Relaxed crystal structures

TlAlTe2 (I-42d), relaxed in HSE06+D3:
{"group": "I-42d", "cell": {"a": 7.878, "c": 8.496}, "sites": [["Al", "4a", 0, 0, 0], ["Tl", "4b", 0, 0, 0.5], ["Te", "8d", 0.1663, 0.25, 0.125]]}

BeSnTe2 (I-42d), relaxed in HSE06+D3:
{"group": "I-42d", "cell": {"a": 7.211, "c": 8.411}, "sites": [["Be", "4a", 0, 0, 0], ["Sn", "4b", 0, 0, 0.5], ["Te", "8d", 0.166, 0.25, 0.125]]}

AgBTe2 (I-42d), relaxed in HSE06+D3:
{"group": "I-42d", "cell": {"a": 6.033, "c": 10.096}, "sites": [["Ag", "4a", 0, 0, 0], ["B", "4b", 0, 0, 0.5], ["Te", "8d", 0.3154, 0.25, 0.125]]}

CuScTe2 (I-42d), relaxed in HSE06+D3:
{"group": "I-42d", "cell": {"a": 6.137, "c": 12.383}, "sites": [["Cu", "4a", 0, 0, 0], ["Sc", "4b", 0, 0, 0.5], ["Te", "8d", 0.2249, 0.25, 0.125]]}

LaCuTe2 (I-42d), relaxed in r2SCAN:
{"group": "I-42d", "cell": {"a": 7.623, "c": 7.86}, "sites": [["Cu", "4a", 0, 0, 0], ["La", "4b", 0, 0, 0.5], ["Te", "8d", 0.187, 0.25, 0.125]]}

AuBTe2 (I-42d), relaxed in HSE06+D3:
{"group": "I-42d", "cell": {"a": 5.855, "c": 10.551}, "sites": [["Au", "4a", 0, 0, 0], ["B", "4b", 0, 0, 0.5], ["Te", "8d", 0.3085, 0.25, 0.125]]}
